Relaxed structures from a DFT study of HN(CH3)2 adsorbed on Si-terminated tetragonal MoSi2(112)

They can include metastable forms and reference structures, such as a clean host or a free molecule. Learned potentials proposed many of the starting structures, and made any amorphous part.

A slab (C2H7Mo24NSi60), relaxed in rev-vdW-DF2 with the first 48 atoms held:
94
Lattice="12.8556 0 0 -3.222 9.6417 0 0 0 25" pbc="T T F"
Si 3.178 3.18 6
Si 9.606 3.18 6
Si -0.039 6.394 6
Si 6.389 6.394 6
Si 3.172 9.608 6
Si 9.6 9.608 6
Si 5.609 2.397 6.673
Si 12.036 2.397 6.673
Si 2.392 5.611 6.673
Si 8.82 5.611 6.673
Si -0.825 8.825 6.673
Si 5.603 8.825 6.673
Mo 1.581 1.583 7.321
Mo 8.009 1.583 7.321
Mo 4.793 4.797 7.321
Mo 11.22 4.797 7.321
Mo 1.576 8.011 7.321
Mo 8.004 8.011 7.321
Si 3.982 0.769 7.968
Si 10.41 0.769 7.968
Si 0.765 3.983 7.968
Si 7.193 3.983 7.968
Si 3.977 7.197 7.968
Si 10.404 7.197 7.968
Si 3.196 3.199 8.641
Si 9.624 3.199 8.641
Si -0.02 6.413 8.641
Si 6.407 6.413 8.641
Si 3.191 9.627 8.641
Si 9.619 9.627 8.641
Mo 5.597 2.385 9.289
Mo 12.024 2.385 9.289
Mo 2.38 5.599 9.289
Mo 8.808 5.599 9.289
Mo -0.836 8.813 9.289
Mo 5.591 8.813 9.289
Si 1.57 1.571 9.937
Si 7.997 1.571 9.937
Si 4.781 4.785 9.937
Si 11.209 4.785 9.937
Si 1.564 7.999 9.937
Si 7.992 7.999 9.937
Si 4 0.787 10.609
Si 10.428 0.787 10.609
Si 0.784 4.001 10.609
Si 7.212 4.001 10.609
Si 3.995 7.215 10.609
Si 10.423 7.215 10.609
Mo 3.191 3.193 11.271
Mo 9.615 3.189 11.262
Mo -0.027 6.403 11.266
Mo 6.403 6.4 11.258
Mo 3.181 9.619 11.26
Mo 9.611 9.618 11.261
Si 2.392 5.624 11.822
Si 5.61 8.833 11.848
Si 5.609 2.398 11.855
Si 12.03 2.401 11.851
Si 8.818 5.616 11.853
Si -0.823 8.828 11.854
Si 1.586 1.568 12.722
Si 8.016 1.568 12.729
Si 4.809 4.793 12.724
Si 11.224 4.783 12.733
Si 1.584 8 12.741
Si 8.011 7.997 12.737
Mo 4.024 0.808 13.177
Mo 10.451 0.807 13.178
Mo 0.802 4.019 13.17
Mo 7.231 4.021 13.171
Mo -2.408 7.236 13.169
Mo 4.019 7.231 13.163
Si 3.203 3.156 13.848
Si 9.645 3.157 13.858
Si 0.007 6.369 13.851
Si 6.431 6.371 13.854
Si 3.214 9.572 13.855
Si 9.642 9.584 13.855
Si -0.605 2.313 14.328
Si 5.824 2.296 14.338
Si 2.611 5.507 14.335
Si 9.019 5.528 14.337
Si 5.778 8.743 14.325
Si -0.649 8.756 14.341
N 2.51 5.464 16.342
H 4.13 4.108 16.542
H 1.825 4.719 16.534
H 1.005 6.947 16.523
H 4.565 5.839 16.6
H 2.686 7.549 16.569
C 3.827 5.091 16.923
C 2.014 6.746 16.906
H 3.765 5.074 18.021
H 2.004 6.697 18.004

A slab (C2H7Mo24NSi60), relaxed in rev-vdW-DF2 with the first 48 atoms held:
94
Lattice="12.8556 0 0 -3.222 9.6417 0 0 0 25" pbc="T T F"
Si 3.178 3.18 6
Si 9.606 3.18 6
Si -0.039 6.394 6
Si 6.389 6.394 6
Si 3.172 9.608 6
Si 9.6 9.608 6
Si 5.609 2.397 6.673
Si 12.036 2.397 6.673
Si 2.392 5.611 6.673
Si 8.82 5.611 6.673
Si -0.825 8.825 6.673
Si 5.603 8.825 6.673
Mo 1.581 1.583 7.321
Mo 8.009 1.583 7.321
Mo 4.793 4.797 7.321
Mo 11.22 4.797 7.321
Mo 1.576 8.011 7.321
Mo 8.004 8.011 7.321
Si 3.982 0.769 7.968
Si 10.41 0.769 7.968
Si 0.765 3.983 7.968
Si 7.193 3.983 7.968
Si 3.977 7.197 7.968
Si 10.404 7.197 7.968
Si 3.196 3.199 8.641
Si 9.624 3.199 8.641
Si -0.02 6.413 8.641
Si 6.407 6.413 8.641
Si 3.191 9.627 8.641
Si 9.619 9.627 8.641
Mo 5.597 2.385 9.289
Mo 12.024 2.385 9.289
Mo 2.38 5.599 9.289
Mo 8.808 5.599 9.289
Mo -0.836 8.813 9.289
Mo 5.591 8.813 9.289
Si 1.57 1.571 9.937
Si 7.997 1.571 9.937
Si 4.781 4.785 9.937
Si 11.209 4.785 9.937
Si 1.564 7.999 9.937
Si 7.992 7.999 9.937
Si 4 0.787 10.609
Si 10.428 0.787 10.609
Si 0.784 4.001 10.609
Si 7.212 4.001 10.609
Si 3.995 7.215 10.609
Si 10.423 7.215 10.609
Mo 3.19 3.189 11.266
Mo 9.62 3.186 11.258
Mo -0.028 6.405 11.261
Mo 6.397 6.405 11.26
Mo 3.185 9.62 11.271
Mo 9.61 9.617 11.262
Si 5.608 2.41 11.823
Si 8.827 5.619 11.848
Si 12.034 2.402 11.853
Si 2.394 5.614 11.854
Si -0.831 8.829 11.851
Si 5.604 8.826 11.855
Si 1.585 1.569 12.733
Si 8.027 1.579 12.723
Si 4.801 4.785 12.742
Si 11.227 4.783 12.737
Si 1.58 7.996 12.722
Si 8.011 7.996 12.729
Mo 4.018 0.805 13.17
Mo 10.448 0.807 13.171
Mo 0.808 4.022 13.169
Mo 7.236 4.016 13.162
Mo -2.41 7.235 13.178
Mo 4.019 7.235 13.177
Si 3.197 9.583 13.847
Si 3.223 3.155 13.852
Si 9.648 3.157 13.854
Si 0.003 6.37 13.855
Si 6.431 6.358 13.855
Si 9.639 9.585 13.858
Si -0.62 2.314 14.337
Si 5.832 2.29 14.334
Si 2.566 5.542 14.341
Si 8.995 5.529 14.325
Si -0.611 8.741 14.328
Si 5.819 8.723 14.338
N 5.71 2.261 16.34
H 4.972 1.567 16.528
H 4.319 3.856 16.474
H 7.217 0.789 16.587
H 7.787 2.482 16.605
H 6.037 4.327 16.573
C 6.99 1.803 16.941
C 5.297 3.579 16.889
H 6.921 1.819 18.038
H 5.247 3.533 17.987

A slab (C2H7Mo24NSi60), relaxed in rev-vdW-DF2 with the first 48 atoms held:
94
Lattice="12.8556 0 0 -3.222 9.6417 0 0 0 25" pbc="T T F"
Si 3.178 3.18 6
Si 9.606 3.18 6
Si -0.039 6.394 6
Si 6.389 6.394 6
Si 3.172 9.608 6
Si 9.6 9.608 6
Si 5.609 2.397 6.673
Si 12.036 2.397 6.673
Si 2.392 5.611 6.673
Si 8.82 5.611 6.673
Si -0.825 8.825 6.673
Si 5.603 8.825 6.673
Mo 1.581 1.583 7.321
Mo 8.009 1.583 7.321
Mo 4.793 4.797 7.321
Mo 11.22 4.797 7.321
Mo 1.576 8.011 7.321
Mo 8.004 8.011 7.321
Si 3.982 0.769 7.968
Si 10.41 0.769 7.968
Si 0.765 3.983 7.968
Si 7.193 3.983 7.968
Si 3.977 7.197 7.968
Si 10.404 7.197 7.968
Si 3.196 3.199 8.641
Si 9.624 3.199 8.641
Si -0.02 6.413 8.641
Si 6.407 6.413 8.641
Si 3.191 9.627 8.641
Si 9.619 9.627 8.641
Mo 5.597 2.385 9.289
Mo 12.024 2.385 9.289
Mo 2.38 5.599 9.289
Mo 8.808 5.599 9.289
Mo -0.836 8.813 9.289
Mo 5.591 8.813 9.289
Si 1.57 1.571 9.937
Si 7.997 1.571 9.937
Si 4.781 4.785 9.937
Si 11.209 4.785 9.937
Si 1.564 7.999 9.937
Si 7.992 7.999 9.937
Si 4 0.787 10.609
Si 10.428 0.787 10.609
Si 0.784 4.001 10.609
Si 7.212 4.001 10.609
Si 3.995 7.215 10.609
Si 10.423 7.215 10.609
Mo 3.187 3.189 11.262
Mo 9.62 3.193 11.273
Mo -0.024 6.4 11.257
Mo 6.401 6.405 11.27
Mo 3.184 9.618 11.261
Mo 9.608 9.619 11.259
Si 8.82 5.622 11.821
Si -0.818 8.832 11.848
Si 5.603 2.4 11.85
Si 12.038 2.398 11.856
Si 2.39 5.616 11.853
Si 5.604 8.829 11.856
Si 1.588 1.57 12.729
Si 8.013 1.571 12.727
Si 4.796 4.786 12.733
Si 11.236 4.796 12.721
Si 1.582 7.997 12.738
Si 8.012 8.003 12.742
Mo 4.022 0.807 13.176
Mo 10.451 0.807 13.178
Mo 0.803 4.02 13.172
Mo 7.227 4.018 13.162
Mo -2.41 7.229 13.159
Mo 4.019 7.236 13.171
Si 3.215 3.161 13.857
Si 9.634 3.165 13.852
Si -0.001 6.373 13.855
Si 6.435 6.376 13.861
Si 3.211 9.591 13.855
Si 9.642 9.579 13.851
Si -0.622 2.311 14.343
Si 5.795 2.332 14.327
Si 2.577 5.539 14.338
Si 9.003 5.521 14.333
Si -0.662 8.749 14.325
Si 5.755 8.777 14.346
N 9.02 5.539 16.348
H 9.31 7.634 16.378
H 10.019 5.363 16.53
H 8.553 3.492 16.626
H 7.168 4.607 16.721
H 7.629 7.096 16.655
C 8.683 6.886 16.882
C 8.221 4.469 16.998
H 8.848 6.914 17.969
H 8.337 4.521 18.091

A slab (C2H7Mo24NSi60), relaxed in rev-vdW-DF2 with the first 48 atoms held:
94
Lattice="12.8556 0 0 -3.222 9.6417 0 0 0 25" pbc="T T F"
Si 3.178 3.18 6
Si 9.606 3.18 6
Si -0.039 6.394 6
Si 6.389 6.394 6
Si 3.172 9.608 6
Si 9.6 9.608 6
Si 5.609 2.397 6.673
Si 12.036 2.397 6.673
Si 2.392 5.611 6.673
Si 8.82 5.611 6.673
Si -0.825 8.825 6.673
Si 5.603 8.825 6.673
Mo 1.581 1.583 7.321
Mo 8.009 1.583 7.321
Mo 4.793 4.797 7.321
Mo 11.22 4.797 7.321
Mo 1.576 8.011 7.321
Mo 8.004 8.011 7.321
Si 3.982 0.769 7.968
Si 10.41 0.769 7.968
Si 0.765 3.983 7.968
Si 7.193 3.983 7.968
Si 3.977 7.197 7.968
Si 10.404 7.197 7.968
Si 3.196 3.199 8.641
Si 9.624 3.199 8.641
Si -0.02 6.413 8.641
Si 6.407 6.413 8.641
Si 3.191 9.627 8.641
Si 9.619 9.627 8.641
Mo 5.597 2.385 9.289
Mo 12.024 2.385 9.289
Mo 2.38 5.599 9.289
Mo 8.808 5.599 9.289
Mo -0.836 8.813 9.289
Mo 5.591 8.813 9.289
Si 1.57 1.571 9.937
Si 7.997 1.571 9.937
Si 4.781 4.785 9.937
Si 11.209 4.785 9.937
Si 1.564 7.999 9.937
Si 7.992 7.999 9.937
Si 4 0.787 10.609
Si 10.428 0.787 10.609
Si 0.784 4.001 10.609
Si 7.212 4.001 10.609
Si 3.995 7.215 10.609
Si 10.423 7.215 10.609
Mo 3.19 3.189 11.266
Mo 9.62 3.186 11.258
Mo -0.028 6.405 11.261
Mo 6.397 6.405 11.26
Mo 3.185 9.62 11.271
Mo 9.61 9.617 11.262
Si 5.608 2.41 11.823
Si 8.827 5.619 11.848
Si 12.034 2.402 11.853
Si 2.394 5.614 11.855
Si -0.831 8.829 11.851
Si 5.604 8.826 11.855
Si 1.585 1.57 12.733
Si 8.027 1.579 12.722
Si 4.801 4.785 12.742
Si 11.227 4.783 12.737
Si 1.58 7.995 12.722
Si 8.011 7.996 12.729
Mo 4.018 0.805 13.17
Mo 10.448 0.807 13.171
Mo 0.808 4.022 13.169
Mo 7.237 4.016 13.162
Mo -2.41 7.235 13.178
Mo 4.019 7.235 13.177
Si 3.197 9.582 13.847
Si 3.223 3.155 13.853
Si 9.647 3.156 13.855
Si 0.003 6.37 13.855
Si 6.431 6.358 13.855
Si 9.639 9.585 13.858
Si -0.62 2.314 14.337
Si 5.834 2.288 14.334
Si 2.566 5.542 14.342
Si 8.995 5.529 14.325
Si -0.611 8.742 14.328
Si 5.819 8.724 14.338
N 5.701 2.264 16.34
H 4.937 1.597 16.523
H 4.372 3.913 16.453
H 7.148 0.736 16.607
H 7.784 2.405 16.615
H 6.106 4.316 16.58
C 5.331 3.597 16.883
C 6.959 1.761 16.951
H 6.885 1.788 18.048
H 5.263 3.552 17.98

A slab (C2H7Mo24NSi60), relaxed in rev-vdW-DF2 with the first 48 atoms held:
94
Lattice="12.8556 0 0 -3.222 9.6417 0 0 0 25" pbc="T T F"
Si 3.178 3.18 6
Si 9.606 3.18 6
Si -0.039 6.394 6
Si 6.389 6.394 6
Si 3.172 9.608 6
Si 9.6 9.608 6
Si 5.609 2.397 6.673
Si 12.036 2.397 6.673
Si 2.392 5.611 6.673
Si 8.82 5.611 6.673
Si -0.825 8.825 6.673
Si 5.603 8.825 6.673
Mo 1.581 1.583 7.321
Mo 8.009 1.583 7.321
Mo 4.793 4.797 7.321
Mo 11.22 4.797 7.321
Mo 1.576 8.011 7.321
Mo 8.004 8.011 7.321
Si 3.982 0.769 7.968
Si 10.41 0.769 7.968
Si 0.765 3.983 7.968
Si 7.193 3.983 7.968
Si 3.977 7.197 7.968
Si 10.404 7.197 7.968
Si 3.196 3.199 8.641
Si 9.624 3.199 8.641
Si -0.02 6.413 8.641
Si 6.407 6.413 8.641
Si 3.191 9.627 8.641
Si 9.619 9.627 8.641
Mo 5.597 2.385 9.289
Mo 12.024 2.385 9.289
Mo 2.38 5.599 9.289
Mo 8.808 5.599 9.289
Mo -0.836 8.813 9.289
Mo 5.591 8.813 9.289
Si 1.57 1.571 9.937
Si 7.997 1.571 9.937
Si 4.781 4.785 9.937
Si 11.209 4.785 9.937
Si 1.564 7.999 9.937
Si 7.992 7.999 9.937
Si 4 0.787 10.609
Si 10.428 0.787 10.609
Si 0.784 4.001 10.609
Si 7.212 4.001 10.609
Si 3.995 7.215 10.609
Si 10.423 7.215 10.609
Mo 3.187 3.189 11.262
Mo 9.62 3.193 11.277
Mo -0.024 6.399 11.257
Mo 6.401 6.405 11.27
Mo 3.184 9.618 11.261
Mo 9.608 9.619 11.26
Si 8.818 5.625 11.823
Si -0.818 8.832 11.848
Si 5.602 2.4 11.85
Si 12.038 2.397 11.857
Si 2.39 5.616 11.853
Si 5.604 8.83 11.857
Si 1.589 1.567 12.727
Si 8.014 1.569 12.725
Si 4.797 4.785 12.732
Si 11.24 4.794 12.718
Si 1.584 7.998 12.736
Si 8.013 8 12.737
Mo 4.022 0.807 13.175
Mo 10.452 0.807 13.179
Mo 0.804 4.02 13.172
Mo 7.227 4.018 13.161
Mo -2.41 7.229 13.158
Mo 4.02 7.236 13.17
Si 0.005 6.372 13.85
Si 3.216 3.156 13.857
Si 9.632 3.151 13.862
Si 6.436 6.367 13.862
Si 3.214 9.585 13.856
Si 9.641 9.568 13.857
Si -0.598 2.292 14.339
Si 5.811 2.317 14.325
Si 2.591 5.529 14.337
Si 9.041 5.489 14.331
Si -0.653 8.745 14.324
Si 5.785 8.751 14.345
N 8.952 5.585 16.337
H -1.93 6.341 16.443
H 7.056 4.666 16.538
H 8.556 6.528 16.475
H 10.771 4.579 16.7
H 8.453 3.588 16.782
C 10.321 5.558 16.919
C 8.056 4.592 16.982
H 10.274 5.716 18.006
H 8.014 4.769 18.067
